Relaxed crystal structures

NiAlSi (I4/mmm), relaxed in r2SCAN:
{"group": "I4/mmm", "cell": {"a": 3.931, "c": 10.68}, "sites": [["Ni", "4e", 0, 0, 0.1307], ["Al", "4c", 0, 0.5, 0], ["Si", "4d", 0, 0.5, 0.25]]}

LiNiBeSi (I4/mmm), relaxed in r2SCAN:
{"group": "I4/mmm", "cell": {"a": 3.909, "c": 10.62}, "sites": [["Ni", "4e", 0, 0, 0.1255], ["Li", "4e", 0, 0, 0.3807], ["Be", "4c", 0, 0.5, 0], ["Si", "4d", 0, 0.5, 0.25]]}

Ni2Be2Si (I4/mmm), relaxed in r2SCAN:
{"group": "I4/mmm", "cell": {"a": 2.765, "c": 12.372}, "sites": [["Si", "2a", 0, 0, 0], ["Ni", "4e", 0, 0, 0.3956], ["Be", "4e", 0, 0, 0.2041]]}

NiAlSi (I4/mmm), relaxed in r2SCAN:
{"group": "I4/mmm", "cell": {"a": 3.913, "c": 10.851}, "sites": [["Ni", "4e", 0, 0, 0.1149], ["Si", "4c", 0, 0.5, 0], ["Al", "4d", 0, 0.5, 0.25]]}

NiBe2Si (I4/mmm), relaxed in r2SCAN:
{"group": "I4/mmm", "cell": {"a": 3.997, "c": 9.768}, "sites": [["Ni", "4e", 0, 0, 0.1299], ["Be", "4e", 0, 0, 0.3832], ["Be", "4c", 0, 0.5, 0], ["Si", "4d", 0, 0.5, 0.25]]}

NiGaSi (I4/mmm), relaxed in r2SCAN:
{"group": "I4/mmm", "cell": {"a": 3.918, "c": 10.746}, "sites": [["Ni", "4e", 0, 0, 0.1331], ["Ga", "4c", 0, 0.5, 0], ["Si", "4d", 0, 0.5, 0.25]]}

NiGaSiH (I4/mmm), relaxed in r2SCAN:
{"group": "I4/mmm", "cell": {"a": 4.146, "c": 10.569}, "sites": [["Ni", "4e", 0, 0, 0.1463], ["Ga", "4c", 0, 0.5, 0], ["Si", "4d", 0, 0.5, 0.25], ["H", "2a", 0, 0, 0], ["H", "2b", 0, 0, 0.5]]}

NiGaSi (I4/mmm), relaxed in r2SCAN:
{"group": "I4/mmm", "cell": {"a": 3.901, "c": 10.94}, "sites": [["Ni", "4e", 0, 0, 0.1137], ["Si", "4c", 0, 0.5, 0], ["Ga", "4d", 0, 0.5, 0.25]]}
